Relaxed structures: amorphous Hf76Mg24 oxide

A learned potential made each cell by melting and quenching, and DFT then relaxed it at 0 K.

A cell of the glass, with its volume free (Hf28Mg9O65), relaxed in r2SCAN+rVV10:
102
Lattice="10.6489 0 0 0 10.6489 0 0 0 10.6489" pbc="T T T"
Hf 9.281 5.151 0.022
Hf 3.707 1.607 0.19
Hf 3.33 5.003 0.328
Hf 0.452 2.403 0.36
Hf 4.25 8.762 0.415
Mg 7.933 1.004 0.587
Hf 6.293 3.566 0.728
O 5.27 5.395 0.704
O 2.103 8.782 0.921
O 8.093 6.511 0.976
O 6.294 8.376 1.052
O 2.337 2.764 1.263
O 10.434 4.156 1.335
O 4.296 10.638 1.266
O 8.061 2.784 1.513
Mg 10.563 9.765 1.649
O 10.3 1.203 1.918
O 2.348 5.471 2.035
O 4.216 7.508 2.003
Hf 6.115 6.61 2.163
O 0.191 6.943 2.171
O 4.938 2.712 2.266
O 7.252 0.554 2.442
O 6.764 4.698 2.502
Hf 2.229 7.601 2.639
O 8.982 9.067 2.666
Mg 5.29 0.788 2.866
Mg 3.011 2.769 3.111
Hf 0.357 5.086 3.069
Hf 8.902 2.034 3.173
O 0.917 9.168 3.17
O 6.6 7.779 3.759
Hf 7.406 9.665 3.757
O 9.86 3.538 4.017
Hf 5.748 3.842 3.998
Hf 10.093 7.963 3.966
O 1.648 3.828 4.12
O 4.877 5.871 4.064
O 3.178 8.553 4.128
O 2.942 1.105 4.227
O 9.489 6.031 4.199
O 1.457 6.467 4.32
O 5.4 10.003 4.424
O 5.749 1.843 4.716
Mg 1.857 9.971 4.688
O 8.313 0.784 4.804
O 7.551 3.48 4.848
O 3.929 3.57 4.777
Hf 4.897 7.966 4.924
O 0.379 0.959 5.046
Hf 3 5.35 5.054
O 8.523 8.838 5.235
O 0.352 8.945 5.628
Hf 4.269 0.775 5.716
Hf 1.455 2.524 5.688
Hf 9.092 4.728 5.739
Hf 9.654 10.488 6.075
O 3.623 6.877 6.171
O 7.45 5.843 6.341
Hf 7.088 2.117 6.375
O 3.114 9.924 6.503
O 0.018 3.469 6.722
O 2.378 4.438 6.741
O 5.67 8.18 6.788
O 10.17 6.032 6.923
Mg 7.662 7.761 6.914
O 5.863 0.578 7.04
O 2.895 1.82 6.987
Mg 0.26 7.828 7.185
O 5.696 3.342 7.271
O 8.23 3.581 7.36
O 8.427 0.916 7.504
O 9.104 8.97 7.644
O 0.291 0.741 7.668
Hf 4.081 7.455 8.047
Mg 3.868 3.766 8.058
Hf 0.879 5.002 8.111
Hf 6.795 4.997 8.054
O 1.86 6.892 8.084
Hf 2.289 0.059 8.214
Mg 9.632 2.419 8.18
O 4.883 5.642 8.346
O 0.82 9.229 8.587
O 7.606 6.837 8.854
Hf 6.046 0.118 8.959
O 4.112 0.69 9.084
Hf 9.727 10.253 9.051
O 3.11 9.016 9.188
O 10.378 3.729 9.445
O 2.312 4.322 9.394
O 5.574 8.822 9.373
O 10.643 6.284 9.757
O 7.54 4.32 9.911
Hf 1.359 7.838 9.931
O 7.789 10.124 9.917
O 1.795 1.135 10.035
O 9.586 1.378 10.052
O 4.485 3.362 10.2
O 3.293 6.876 10.219
O 6.216 1.562 10.421
Hf 7.76 8.094 10.368
O 9.934 8.877 10.59

A cell of the glass, with its volume free (Hf28Mg9O65), relaxed in r2SCAN+rVV10:
102
Lattice="10.8278 0 0 0 10.8278 0 0 0 10.8278" pbc="T T T"
Hf 1.791 0.519 0.041
Hf 6.784 0.746 0.21
O 5.842 7.191 0.297
O 8.091 2.425 0.373
O 8.469 5.368 0.445
Hf 9.902 9.562 0.517
O 1.205 9.478 0.706
O 3.306 3.841 0.944
O 10.462 7.164 0.946
Hf 7.024 4.012 1.233
O 5.574 2.216 1.255
Mg 7.616 7.422 1.293
O 10.363 0.772 1.351
O 1.229 5.064 1.359
O 10.23 3.382 1.508
Hf 4.767 8.539 1.499
O 6.006 10.22 1.549
O 2.501 1.317 1.773
Hf 10.103 5.439 1.965
O 8.722 9.152 1.993
Hf 1.604 3.07 2.075
Mg 3.231 5.492 2.069
O 5.832 5.205 2.297
Mg 4.295 0.901 2.439
O 3.421 7.353 2.494
O 3.665 9.897 2.551
O 7.671 0.89 2.812
Hf 9.513 1.9 2.823
O 8.439 6.373 2.827
O 6.297 7.971 2.943
O 7.934 3.316 3.039
Hf 7.346 9.73 3.363
O 2.628 4.192 3.543
Hf 2.392 8.742 3.607
O 0.467 2.658 3.714
O 0.494 8.211 3.724
O 10.748 5.475 3.855
Hf 6.727 6.014 3.953
O 4.531 2.001 4.131
Hf 6.57 2.053 4.228
Mg 9.674 7.166 4.255
O 1.694 10.573 4.41
Mg 10.634 9.828 4.543
O 9.647 0.747 4.58
O 8.727 8.964 4.642
O 6.068 4.113 4.687
O 6.149 10.75 4.661
Hf 0.965 4.268 5.069
Hf 4.102 3.846 5.217
O 3.462 8.515 5.253
O 8.249 6.223 5.416
O 5.71 6.768 5.56
Hf 2.313 0.966 5.806
O 3.093 5.514 5.751
Mg 4.869 9.859 5.808
O 2.349 2.91 5.852
O 10.116 3.242 6.003
O 7.441 1.899 6.075
Hf 9.43 1.399 6.462
Mg 8.867 8.872 6.52
O 0.015 8.686 6.608
Hf 3.897 7.14 6.685
O 0.498 5.248 6.776
O 3.752 0.289 6.935
O 0.634 0.815 6.851
O 4.954 3.187 6.936
Hf 7.128 6.47 7.064
Mg 0.616 6.996 7.518
O 4.853 8.838 7.467
O 7.468 8.283 7.598
O 9.103 10.515 7.584
Hf 6.652 2.807 7.728
Hf 9.688 4.369 7.655
O 7.58 4.543 7.716
O 9.275 6.371 8.018
O 5.274 6.26 8.062
O 2.48 7.529 8.092
Hf 0.262 10.059 8.1
O 9.002 2.401 8.327
Hf 4.21 10.1 8.82
Mg 7.711 9.493 9.067
O 2.085 9.972 9.054
O 3.425 4.249 9.238
O 6.06 1.986 9.422
O 10.466 4.145 9.533
O 0.792 6.324 9.501
O 10.665 8.582 9.459
O 6.033 10.312 9.593
O 0.082 0.576 9.676
Hf 4.796 6.005 9.937
O 3.594 1.005 10.038
Hf 9.588 6.649 9.998
Hf 1.9 8.04 10.101
Hf 1.716 4.652 10.234
Hf 9.909 2.24 10.355
Hf 4.383 2.847 10.388
O 5.842 4.391 10.409
O 8.383 8.165 10.408
O 8.536 10.805 10.418
O 3.803 8.853 10.484
O 1.233 2.595 10.728
O 2.993 6.364 10.783

A cell of the glass, with its volume free (Hf28Mg9O65), relaxed in r2SCAN+rVV10:
102
Lattice="10.7176 0 0 0 10.7176 0 0 0 10.7176" pbc="T T T"
Hf 4.76 4.722 0.073
O 2.394 9.85 0.142
O 8.85 4.685 0.386
O 3.227 1.591 0.557
O 8.22 7.13 0.568
O 8.302 9.816 0.615
O 5.42 6.605 0.72
Hf 4.42 10.491 0.677
Mg 6.763 8.486 0.856
O 6.26 4.016 1.141
Hf 1.739 6.403 1.077
O 6.051 1.053 1.207
O 3.18 5.011 1.227
Mg 9.506 8.499 1.322
O 8.768 2.245 1.38
O 0.687 2.568 1.412
Hf 7.679 5.509 1.84
O 3.026 7.767 1.99
O 0.515 7.911 1.974
Mg 1.837 9.378 2.063
O 5.336 9.229 2.171
Hf 2.355 1.709 2.353
O 3.326 10.631 2.522
Hf 6.054 2.586 2.559
Hf 4.788 7.194 2.625
O 4.128 2.816 2.731
O 6.9 7.193 2.825
O 0.717 0.308 2.929
Hf 10.018 1.946 2.973
O 9.332 5.55 2.967
O 1.454 5.765 3.1
O 9.12 8.399 3.332
Mg 2.968 4.507 3.393
O 8.765 0.51 3.5
O 7.046 4.351 3.476
O 4.636 5.52 3.669
Hf 10.639 6.867 3.726
O 1.501 2.953 3.769
Mg 10.062 9.944 4.129
Hf 4.382 10.083 4.222
Hf 7.298 8.652 4.287
O 6.364 10.485 4.345
O 9.136 2.766 4.531
O 6.159 2.364 4.639
O 5.13 8.118 4.551
Mg 8.797 4.673 4.748
O 3.406 1.038 4.923
O 2.757 8.961 5.027
Hf 5.724 4.464 5.072
O 0.257 8.555 5.243
Hf 7.837 1.04 5.328
O 3.653 3.846 5.423
O 9.93 6.185 5.47
Hf 2.087 2.453 5.612
O 8.611 9.792 5.645
O 7.524 7.494 5.91
O 0.688 0.874 6.004
Mg 4.878 1.756 6.192
O 7.455 4.885 6.203
O 4.977 6.011 6.38
Hf 4.044 7.943 6.366
Hf 1.424 9.757 6.43
O 4.637 9.899 6.426
Hf 9.495 7.801 6.632
O 0.7 3.359 6.795
O 6.459 0.902 6.895
O 8.813 1.875 6.993
O 5.703 3.457 7.063
O 3.26 2.309 7.367
O 2.404 5.557 7.486
Hf 6.709 6.455 7.538
Hf 3.996 4.395 7.624
O 2.529 8.526 7.662
O 10.577 9.221 7.761
Hf 10.597 1.75 7.896
Hf 7.617 3.302 7.943
O 5.409 8.07 7.928
O 10.365 6.413 8.006
Hf 5.793 10.167 8.187
Hf 0.779 4.806 8.251
O 1.52 0.285 8.42
O 8.219 7.702 8.399
O 9.628 3.698 8.633
O 7.618 5.232 8.824
O 5.02 5.69 8.969
O 7.552 10.511 8.994
O 4.496 0.51 9.268
Hf 2.847 1.686 9.295
O 1.117 2.858 9.309
Mg 9.019 9.327 9.298
Hf 1.449 8.875 9.409
O 3.765 3.556 9.487
O 7.046 2.478 9.571
Mg 4.499 7.495 9.74
O 9.716 1.316 9.777
Hf 9.198 6.227 9.751
O 2.506 7.266 10.075
O 10.422 8.2 10.193
O 0.452 5.285 10.345
O 5.428 9.149 10.25
Hf 7.809 0.967 10.684
Hf 10.159 3.181 10.687
